Relaxed structures from a DFT study of these cases:
- bis(tert-butylimido)bis(dimethylamido)molybdenum adsorbed on a full inhibitor layer of butanethiol (bound by BuSH → C4H9S* + ½ H2; 5.6 per nm²) on bare TiN(100)
- the reaction Mo(NtBu)2(NMe2)2 → Mo(NtBu)2(NMe2)* + NMe2* (Mo(NtBu)2(NMe2)2 = bis(tert-butylimido)bis(dimethylamido)molybdenum) at a full inhibitor layer of butanethiol (bound by BuSH → C4H9S* + ½ H2; 5.6 per nm²) on bare TiN(100)
- the reaction [C4H9S]* + Mo(NtBu)2(NMe2)2 → NMe2* + [C4H9S]Mo(NtBu)2(NMe2) (Mo(NtBu)2(NMe2)2 = bis(tert-butylimido)bis(dimethylamido)molybdenum) at a full inhibitor layer of butanethiol (bound by BuSH → C4H9S* + ½ H2; 5.6 per nm²) on bare TiN(100)
- bis(tert-butylimido)bis(dimethylamido)molybdenum adsorbed on a full inhibitor layer of butanethiol (bound by BuSH → C4H9S* + ½ H2; 5.6 per nm²), less one molecule per cell, on bare TiN(100)
- the reaction Mo(NtBu)2(NMe2)2 → Mo(NtBu)2(NMe2)* + NMe2* (Mo(NtBu)2(NMe2)2 = bis(tert-butylimido)bis(dimethylamido)molybdenum) at a full inhibitor layer of butanethiol (bound by BuSH → C4H9S* + ½ H2; 5.6 per nm²), less one molecule per cell, on bare TiN(100)
- the reaction [C4H9S]* + Mo(NtBu)2(NMe2)2 → NMe2* + [C4H9S]Mo(NtBu)2(NMe2) (Mo(NtBu)2(NMe2)2 = bis(tert-butylimido)bis(dimethylamido)molybdenum) at a full inhibitor layer of butanethiol (bound by BuSH → C4H9S* + ½ H2; 5.6 per nm²), less one molecule per cell, on bare TiN(100)

They can include metastable forms and reference structures, such as a clean host or a free molecule. Learned potentials proposed many of the starting structures, and made any amorphous part.

A slab (C52H120MoN84S10Ti80), relaxed in r2SCAN+rVV10 with the first 80 atoms held:
347
Lattice="13.3585 0 0 0 13.3585 0 0 0 35" pbc="T T F"
N 0 0 6
N 6.679 0 6
Ti 4.676 0.668 6
Ti 11.355 0.668 6
N 2.672 1.336 6
N 9.351 1.336 6
Ti 0.668 2.004 6
Ti 7.347 2.004 6
N 5.343 2.672 6
N 12.023 2.672 6
Ti 3.34 3.34 6
Ti 10.019 3.34 6
N 1.336 4.008 6
N 8.015 4.008 6
Ti 6.011 4.676 6
Ti 12.691 4.676 6
N 4.008 5.343 6
N 10.687 5.343 6
Ti 2.004 6.011 6
Ti 8.683 6.011 6
N 0 6.679 6
N 6.679 6.679 6
Ti 4.676 7.347 6
Ti 11.355 7.347 6
N 2.672 8.015 6
N 9.351 8.015 6
Ti 0.668 8.683 6
Ti 7.347 8.683 6
N 5.343 9.351 6
N 12.023 9.351 6
Ti 3.34 10.019 6
Ti 10.019 10.019 6
N 1.336 10.687 6
N 8.015 10.687 6
Ti 6.011 11.355 6
Ti 12.691 11.355 6
N 4.008 12.023 6
N 10.687 12.023 6
Ti 2.004 12.691 6
Ti 8.683 12.691 6
Ti 0 0 8.112
Ti 6.679 0 8.112
N 4.676 0.668 8.112
N 11.355 0.668 8.112
Ti 2.672 1.336 8.112
Ti 9.351 1.336 8.112
N 0.668 2.004 8.112
N 7.347 2.004 8.112
Ti 5.343 2.672 8.112
Ti 12.023 2.672 8.112
N 3.34 3.34 8.112
N 10.019 3.34 8.112
Ti 1.336 4.008 8.112
Ti 8.015 4.008 8.112
N 6.011 4.676 8.112
N 12.691 4.676 8.112
Ti 4.008 5.343 8.112
Ti 10.687 5.343 8.112
N 2.004 6.011 8.112
N 8.683 6.011 8.112
Ti 0 6.679 8.112
Ti 6.679 6.679 8.112
N 4.676 7.347 8.112
N 11.355 7.347 8.112
Ti 2.672 8.015 8.112
Ti 9.351 8.015 8.112
N 0.668 8.683 8.112
N 7.347 8.683 8.112
Ti 5.343 9.351 8.112
Ti 12.023 9.351 8.112
N 3.34 10.019 8.112
N 10.019 10.019 8.112
Ti 1.336 10.687 8.112
Ti 8.015 10.687 8.112
N 6.011 11.355 8.112
N 12.691 11.355 8.112
Ti 4.008 12.023 8.112
Ti 10.687 12.023 8.112
N 2.004 12.691 8.112
N 8.683 12.691 8.112
Ti 4.662 0.661 10.235
Ti 11.366 0.674 10.224
Ti 0.655 1.997 10.235
Ti 7.359 2.01 10.224
Ti 3.351 3.345 10.222
Ti 10.006 3.333 10.235
Ti 5.999 4.669 10.235
Ti 12.702 4.681 10.222
Ti 1.991 6.004 10.235
Ti 8.694 6.017 10.224
Ti 11.342 7.34 10.235
Ti 4.687 7.353 10.223
Ti 0.679 8.689 10.223
Ti 7.334 8.676 10.236
Ti 3.327 10.012 10.235
Ti 10.03 10.024 10.223
Ti 12.678 11.348 10.235
Ti 6.022 11.36 10.224
Ti 2.015 12.696 10.223
Ti 8.669 12.684 10.235
N 6.673 0.008 10.266
N 2.665 1.344 10.265
N 9.355 1.326 10.268
N 5.347 2.662 10.268
N 12.017 2.68 10.266
N 1.34 3.998 10.269
N 8.009 4.016 10.267
N 10.691 5.334 10.269
N 4.002 5.352 10.266
N 6.683 6.669 10.269
N 13.353 6.688 10.266
N 2.676 8.005 10.269
N 9.345 8.023 10.266
N 12.027 9.341 10.268
N 5.337 9.359 10.266
N 1.33 10.695 10.266
N 8.019 10.677 10.269
N 4.011 12.012 10.269
N 10.681 12.031 10.266
N 0.004 13.348 10.269
N 4.606 0.635 12.289
N 11.414 0.698 12.259
N 0.6 1.972 12.293
N 7.405 2.034 12.26
N 9.952 3.308 12.295
N 3.398 3.37 12.256
N 5.944 4.644 12.293
N 12.75 4.706 12.254
N 1.936 5.979 12.292
N 8.742 6.041 12.259
N 11.288 7.316 12.294
N 4.735 7.377 12.257
N 0.727 8.713 12.256
N 7.28 8.651 12.294
N 3.272 9.987 12.293
N 10.078 10.05 12.255
N 12.623 11.323 12.293
N 6.069 11.384 12.26
N 2.062 12.72 12.258
N 8.613 12.658 12.289
Ti 6.669 0.023 12.374
Ti 9.365 1.315 12.371
Ti 2.663 1.358 12.374
Ti 5.356 2.65 12.371
Ti 12.015 2.694 12.375
Ti 1.35 3.985 12.37
Ti 8.007 4.03 12.377
Ti 10.702 5.321 12.371
Ti 3.999 5.366 12.375
Ti 6.694 6.656 12.372
Ti 13.35 6.703 12.375
Ti 2.686 7.992 12.37
Ti 9.343 8.038 12.375
Ti 12.037 9.329 12.371
Ti 5.335 9.374 12.377
Ti 1.327 10.709 12.376
Ti 8.028 10.664 12.371
Ti 4.021 11.998 12.371
Ti 10.677 12.045 12.374
Ti 0.015 13.335 12.371
S 10.255 0.082 14.507
S 6.248 1.418 14.509
S 2.267 2.748 14.512
S 11.629 4.091 14.512
S 7.604 5.419 14.519
S 3.596 6.753 14.51
S 12.95 8.102 14.514
S 8.947 9.437 14.512
S 4.928 10.76 14.519
S 0.922 12.099 14.516
H 1.415 5.933 15.147
H 12.102 11.268 15.146
H 8.062 12.631 15.128
H 4.066 0.6 15.159
H 0.095 1.928 15.182
H 9.454 3.283 15.181
H 5.423 4.603 15.167
H 10.77 7.296 15.175
H 6.77 8.618 15.166
H 2.749 9.937 15.169
C 5.023 0.742 15.674
C 1.056 2.069 15.689
C 10.413 3.428 15.69
C 6.377 4.749 15.686
C 2.368 6.077 15.668
C 11.729 7.437 15.687
C 7.726 8.765 15.681
C 3.705 10.082 15.685
C 13.047 11.436 15.676
C 9.007 12.788 15.66
H 1.418 1.079 15.977
H 10.771 2.441 15.992
H 6.735 3.762 15.987
H 2.726 5.088 15.965
H 12.085 6.449 15.986
H 8.087 7.778 15.98
H 4.065 9.093 15.978
H 0.053 10.459 16.002
H 9.36 11.808 15.987
H 5.382 13.111 15.966
H 8.391 1.313 16.478
H 12.44 13.322 16.496
H 4.415 2.594 16.572
H 0.479 3.93 16.588
H 9.844 5.305 16.561
H 5.789 6.619 16.56
H 1.776 7.94 16.554
H 11.146 9.307 16.564
H 7.128 10.629 16.564
H 3.105 11.939 16.578
C 8.825 0.375 16.837
C 4.865 1.647 16.887
C 0.905 2.973 16.903
C 10.258 4.348 16.892
C 6.209 5.663 16.89
C 2.197 6.983 16.877
C 11.572 8.354 16.892
C 7.559 9.676 16.887
C 3.537 10.986 16.898
C 12.846 12.372 16.858
H 9.81 0.622 17.245
H 5.859 1.887 17.283
H 1.899 3.188 17.314
H 11.248 4.557 17.313
H 7.197 5.881 17.313
H 3.184 7.199 17.304
H 12.563 8.575 17.305
H 8.547 9.901 17.308
H 4.526 11.211 17.315
H 0.462 12.594 17.309
H 8.38 3.536 17.546
H 4.337 4.833 17.547
H 0.321 6.156 17.529
H 5.696 8.829 17.549
H 10.968 11.512 17.458
H 6.963 12.918 17.547
H 3.028 0.786 17.61
H 12.4 2.142 17.581
H 9.707 7.526 17.572
H 1.682 10.123 17.565
C 11.923 11.787 17.92
C 7.957 13.154 17.947
C 4.031 1.012 17.993
C 0.038 2.348 17.99
C 9.369 3.742 17.971
C 5.325 5.05 17.97
C 1.313 6.359 17.95
C 10.7 7.742 17.983
C 6.686 9.048 17.967
C 2.669 10.358 17.983
H 1.726 5.385 18.232
H 4.472 0.047 18.266
H 0.456 1.375 18.268
H 9.777 2.77 18.267
H 5.743 4.083 18.269
H 11.121 6.775 18.278
H 7.112 8.081 18.254
H 3.106 9.399 18.282
H 12.355 10.853 18.297
H 8.381 12.2 18.28
H 11.214 0.309 18.746
H 7.445 1.714 18.829
H 8.803 5.6 18.949
H 4.747 6.909 18.944
H 2.049 12.203 18.949
H 3.461 2.849 19.008
H 12.845 4.192 19.001
H 0.765 8.207 18.959
H 10.134 9.601 18.957
H 6.097 10.891 18.96
C 7.825 0.737 19.137
C 11.674 12.736 19.084
C 3.924 1.885 19.236
C 13.27 3.214 19.237
C 9.226 4.624 19.204
C 5.174 5.935 19.2
C 1.18 7.223 19.195
C 10.565 8.63 19.213
C 6.539 9.921 19.203
C 2.509 11.246 19.21
H 8.794 0.901 19.617
H 12.608 12.999 19.584
H 4.913 2.088 19.656
H 0.889 3.382 19.698
H 10.197 4.801 19.675
H 6.142 6.118 19.675
H 2.154 7.384 19.665
H 11.54 8.814 19.673
H 7.511 10.113 19.667
H 3.477 11.462 19.67
H 11.014 12.288 19.831
H 7.142 0.338 19.888
H 8.573 4.161 19.948
H 4.52 5.47 19.943
H 0.528 6.755 19.936
H 3.326 1.399 20.01
H 12.628 2.739 19.983
H 9.923 8.168 19.967
H 5.902 9.444 19.951
H 1.886 10.772 19.973
H 1.134 0.214 20.721
H 5.088 12.734 20.893
H 3.555 9.107 21.099
H 13.253 11.376 21.154
H 6.681 12.172 21.439
H 4.094 7.527 21.706
H 5.25 11.15 21.666
C 5.614 12.178 21.673
C 1.103 0.371 21.811
H 1.17 8.495 21.831
H 0.205 0.968 22.027
C 3.92 8.572 21.978
H 1.979 0.951 22.096
C 13.265 11.677 22.212
H 5.133 1.466 22.27
H 4.871 9.012 22.283
H 12.342 12.243 22.401
H 1.747 6.945 22.469
N 1.075 12.473 22.525
H 6.793 1.06 22.743
C 1.586 7.999 22.709
H 13.24 10.773 22.82
C 5.74 0.939 23.009
C 5.362 12.813 23.041
C 2.903 8.67 23.12
N 2.629 10.048 23.415
N 3.962 12.703 23.369
H 0.86 8.065 23.521
Mo 2.502 11.774 23.69
H 7.247 12.174 23.912
H 5.572 1.398 23.984
H 5.91 11.022 24.125
C 6.177 12.081 24.113
H 3.676 6.943 24.185
C 3.465 7.998 24.378
H 4.389 8.49 24.686
H 5.967 12.498 25.099
H 2.749 8.067 25.198
N 2.085 12.017 25.598
H 3.059 0.505 25.77
H 1.06 10.197 25.784
C 1.355 11.051 26.392
C 2.506 13.157 26.386
H 1.641 0.321 26.819
H 0.447 11.497 26.822
H 1.968 10.684 27.229
H 3.15 12.842 27.22

A slab (C52H120MoN84S10Ti80), relaxed in r2SCAN+rVV10 with the first 80 atoms held:
347
Lattice="13.3585 0 0 0 13.3585 0 0 0 35" pbc="T T F"
N 0 0 6
N 6.679 0 6
Ti 4.676 0.668 6
Ti 11.355 0.668 6
N 2.672 1.336 6
N 9.351 1.336 6
Ti 0.668 2.004 6
Ti 7.347 2.004 6
N 5.343 2.672 6
N 12.023 2.672 6
Ti 3.34 3.34 6
Ti 10.019 3.34 6
N 1.336 4.008 6
N 8.015 4.008 6
Ti 6.011 4.676 6
Ti 12.691 4.676 6
N 4.008 5.343 6
N 10.687 5.343 6
Ti 2.004 6.011 6
Ti 8.683 6.011 6
N 0 6.679 6
N 6.679 6.679 6
Ti 4.676 7.347 6
Ti 11.355 7.347 6
N 2.672 8.015 6
N 9.351 8.015 6
Ti 0.668 8.683 6
Ti 7.347 8.683 6
N 5.343 9.351 6
N 12.023 9.351 6
Ti 3.34 10.019 6
Ti 10.019 10.019 6
N 1.336 10.687 6
N 8.015 10.687 6
Ti 6.011 11.355 6
Ti 12.691 11.355 6
N 4.008 12.023 6
N 10.687 12.023 6
Ti 2.004 12.691 6
Ti 8.683 12.691 6
Ti 0 0 8.112
Ti 6.679 0 8.112
N 4.676 0.668 8.112
N 11.355 0.668 8.112
Ti 2.672 1.336 8.112
Ti 9.351 1.336 8.112
N 0.668 2.004 8.112
N 7.347 2.004 8.112
Ti 5.343 2.672 8.112
Ti 12.023 2.672 8.112
N 3.34 3.34 8.112
N 10.019 3.34 8.112
Ti 1.336 4.008 8.112
Ti 8.015 4.008 8.112
N 6.011 4.676 8.112
N 12.691 4.676 8.112
Ti 4.008 5.343 8.112
Ti 10.687 5.343 8.112
N 2.004 6.011 8.112
N 8.683 6.011 8.112
Ti 0 6.679 8.112
Ti 6.679 6.679 8.112
N 4.676 7.347 8.112
N 11.355 7.347 8.112
Ti 2.672 8.015 8.112
Ti 9.351 8.015 8.112
N 0.668 8.683 8.112
N 7.347 8.683 8.112
Ti 5.343 9.351 8.112
Ti 12.023 9.351 8.112
N 3.34 10.019 8.112
N 10.019 10.019 8.112
Ti 1.336 10.687 8.112
Ti 8.015 10.687 8.112
N 6.011 11.355 8.112
N 12.691 11.355 8.112
Ti 4.008 12.023 8.112
Ti 10.687 12.023 8.112
N 2.004 12.691 8.112
N 8.683 12.691 8.112
Ti 4.662 0.661 10.236
Ti 11.367 0.673 10.225
Ti 0.654 1.996 10.236
Ti 7.359 2.009 10.224
Ti 3.351 3.345 10.224
Ti 10.006 3.332 10.235
Ti 5.998 4.668 10.235
Ti 12.702 4.681 10.224
Ti 1.99 6.004 10.236
Ti 8.695 6.017 10.223
Ti 11.342 7.34 10.235
Ti 4.687 7.353 10.224
Ti 0.68 8.689 10.224
Ti 7.334 8.676 10.235
Ti 3.326 10.012 10.236
Ti 10.032 10.025 10.223
Ti 12.678 11.348 10.236
Ti 6.023 11.36 10.223
Ti 2.015 12.696 10.224
Ti 8.67 12.683 10.235
N 6.673 0.009 10.267
N 2.665 1.344 10.267
N 9.355 1.325 10.269
N 5.347 2.661 10.269
N 12.016 2.68 10.267
N 1.34 3.997 10.269
N 8.009 4.016 10.266
N 10.691 5.333 10.269
N 4.001 5.352 10.267
N 6.684 6.669 10.269
N 13.352 6.688 10.267
N 2.676 8.005 10.27
N 9.345 8.024 10.266
N 12.027 9.341 10.27
N 5.337 9.36 10.267
N 1.33 10.695 10.267
N 8.02 10.676 10.27
N 4.012 12.012 10.27
N 10.681 12.032 10.267
N 0.004 13.348 10.27
N 4.606 0.636 12.291
N 11.414 0.698 12.258
N 0.599 1.972 12.291
N 7.406 2.034 12.258
N 9.951 3.308 12.292
N 3.398 3.37 12.258
N 5.944 4.644 12.292
N 12.749 4.706 12.258
N 1.936 5.979 12.292
N 8.743 6.042 12.255
N 11.287 7.315 12.292
N 4.735 7.377 12.257
N 0.727 8.713 12.258
N 7.28 8.651 12.293
N 3.273 9.987 12.294
N 10.079 10.05 12.253
N 12.624 11.324 12.295
N 6.07 11.385 12.256
N 2.062 12.72 12.258
N 8.615 12.659 12.291
Ti 6.67 0.023 12.375
Ti 9.365 1.313 12.371
Ti 2.662 1.359 12.376
Ti 5.357 2.65 12.371
Ti 12.014 2.695 12.376
Ti 1.349 3.985 12.372
Ti 8.006 4.03 12.375
Ti 10.701 5.32 12.371
Ti 3.999 5.366 12.376
Ti 6.694 6.657 12.371
Ti 13.349 6.703 12.377
Ti 2.687 7.993 12.372
Ti 9.344 8.037 12.374
Ti 12.038 9.329 12.372
Ti 5.336 9.374 12.377
Ti 1.328 10.709 12.379
Ti 8.03 10.663 12.37
Ti 4.022 11.999 12.372
Ti 10.678 12.046 12.376
Ti 0.015 13.334 12.372
S 10.264 0.078 14.512
S 6.256 1.419 14.511
S 2.249 2.752 14.512
S 11.607 4.088 14.514
S 7.607 5.423 14.511
S 3.592 6.759 14.513
S 12.946 8.096 14.515
S 8.954 9.426 14.506
S 4.945 10.763 14.515
S 0.938 12.094 14.522
H 8.074 12.618 15.126
H 4.073 0.602 15.154
H 0.065 1.938 15.15
H 9.427 3.273 15.163
H 5.424 4.616 15.158
H 1.406 5.952 15.151
H 10.763 7.29 15.171
H 6.78 8.605 15.165
H 2.773 9.954 15.203
H 12.128 11.253 15.172
C 5.025 0.755 15.676
C 1.018 2.081 15.672
C 10.382 3.415 15.68
C 6.379 4.757 15.676
C 2.36 6.09 15.672
C 11.722 7.427 15.685
C 7.738 8.749 15.677
C 3.74 10.089 15.701
C 13.077 11.423 15.694
C 9.019 12.77 15.659
H 1.375 1.093 15.97
H 10.74 2.426 15.976
H 6.733 3.769 15.977
H 2.712 5.099 15.968
H 12.075 6.436 15.978
H 8.099 7.761 15.972
H 4.099 9.097 15.984
H 0.091 10.446 16.013
H 9.375 11.785 15.97
H 5.384 13.13 15.987
H 8.388 1.273 16.522
H 4.434 2.635 16.521
H 5.805 6.631 16.55
H 12.482 13.307 16.526
H 0.413 3.942 16.553
H 9.801 5.282 16.566
H 1.786 7.959 16.559
H 11.145 9.294 16.571
H 7.156 10.615 16.558
H 3.159 11.943 16.611
C 8.83 0.329 16.857
C 4.851 1.684 16.867
C 0.851 2.993 16.878
C 10.219 4.323 16.89
C 6.216 5.672 16.88
C 2.195 6.997 16.882
C 11.568 8.338 16.894
C 7.582 9.661 16.883
C 3.609 10.993 16.917
C 12.882 12.353 16.882
H 9.813 0.572 17.276
H 5.836 1.907 17.293
H 1.84 3.225 17.287
H 11.208 4.535 17.314
H 7.204 5.881 17.307
H 3.183 7.202 17.312
H 12.561 8.555 17.307
H 8.575 9.881 17.295
H 4.611 11.227 17.297
H 0.5 12.566 17.335
H 2.981 0.846 17.525
H 8.343 3.5 17.545
H 4.333 4.859 17.524
H 0.308 6.191 17.527
H 10.994 11.51 17.473
H 6.978 12.821 17.523
H 12.356 2.146 17.565
H 9.701 7.513 17.575
H 5.718 8.834 17.563
H 1.78 10.143 17.669
C 11.954 11.765 17.938
C 7.964 13.057 17.941
C 3.959 1.094 17.954
C 13.35 2.367 17.971
C 9.333 3.707 17.967
C 5.321 5.064 17.953
C 1.301 6.381 17.951
C 10.696 7.725 17.984
C 6.713 9.047 17.972
C 2.789 10.365 18.038
H 5.728 4.091 18.249
H 1.701 5.401 18.232
H 8.403 12.098 18.235
H 4.386 0.144 18.296
H 0.422 1.401 18.255
H 9.745 2.734 18.257
H 11.114 6.755 18.275
H 7.132 8.077 18.264
H 3.23 9.399 18.31
H 12.373 10.819 18.3
H 11.271 0.284 18.794
H 3.355 2.986 18.836
H 7.358 1.542 18.926
H 4.761 6.924 18.933
H 12.783 4.215 18.967
H 8.775 5.562 18.953
H 0.783 8.239 18.962
H 10.141 9.584 18.964
H 6.159 10.906 18.953
H 2.232 12.208 19.039
C 3.776 2.026 19.145
C 11.718 12.7 19.117
C 7.8 0.574 19.176
C 13.217 3.242 19.21
C 9.193 4.584 19.204
C 5.172 5.943 19.187
C 1.175 7.245 19.198
C 10.567 8.61 19.217
C 6.583 9.93 19.204
C 2.701 11.249 19.275
H 4.732 2.23 19.634
H 12.657 12.942 19.619
H 8.766 0.767 19.652
H 0.834 3.424 19.668
H 10.165 4.755 19.675
H 6.138 6.11 19.672
H 2.149 7.382 19.675
H 11.544 8.789 19.675
H 7.557 10.107 19.669
H 3.695 11.461 19.681
H 7.154 0.092 19.913
H 3.108 1.59 19.891
H 8.539 4.121 19.946
H 4.504 5.484 19.92
H 0.506 6.788 19.932
H 11.053 12.248 19.857
H 12.579 2.769 19.961
H 9.925 8.149 19.971
H 5.935 9.468 19.951
H 2.123 10.777 20.072
H 1.163 13.3 20.851
H 3.52 8.795 21.021
H 0.031 11.082 20.983
H 4.786 0.358 21.277
H 4.61 7.503 21.567
H 5.751 11.424 21.558
C 4.163 8.462 21.839
H 6.213 1.095 22.029
H 4.956 9.197 21.97
C 1.125 13.328 21.95
C 0.059 11.175 22.08
H 0.194 0.482 22.231
C 5.228 0.664 22.227
H 1.553 7.623 22.171
H 1.966 0.564 22.304
H 7.207 12.106 22.305
H 12.461 11.618 22.391
H 0.129 10.176 22.507
C 6.199 11.733 22.504
N 1.175 11.993 22.507
H 4.593 1.434 22.669
H 2.645 6.331 22.699
C 2.234 7.308 22.963
C 3.357 8.338 23.134
H 6.273 10.859 23.153
C 5.342 12.816 23.164
N 2.76 9.609 23.449
N 4.016 12.323 23.415
Mo 2.592 11.338 23.709
H 1.665 7.21 23.889
H 4.734 6.951 24.082
H 6.973 0.27 24.346
C 4.282 7.924 24.285
H 5.076 8.662 24.41
C 5.964 13.239 24.5
H 5.36 0.656 24.972
H 3.722 7.861 25.219
H 6.017 12.384 25.177
N 2.114 11.559 25.605
H 2.759 0.196 25.672
H 1.435 9.601 25.903
C 2.322 12.8 26.323
C 1.555 10.53 26.456
H 1.373 13.193 26.715
H 0.572 10.829 26.846
H 2.996 12.65 27.18
H 2.206 10.342 27.323
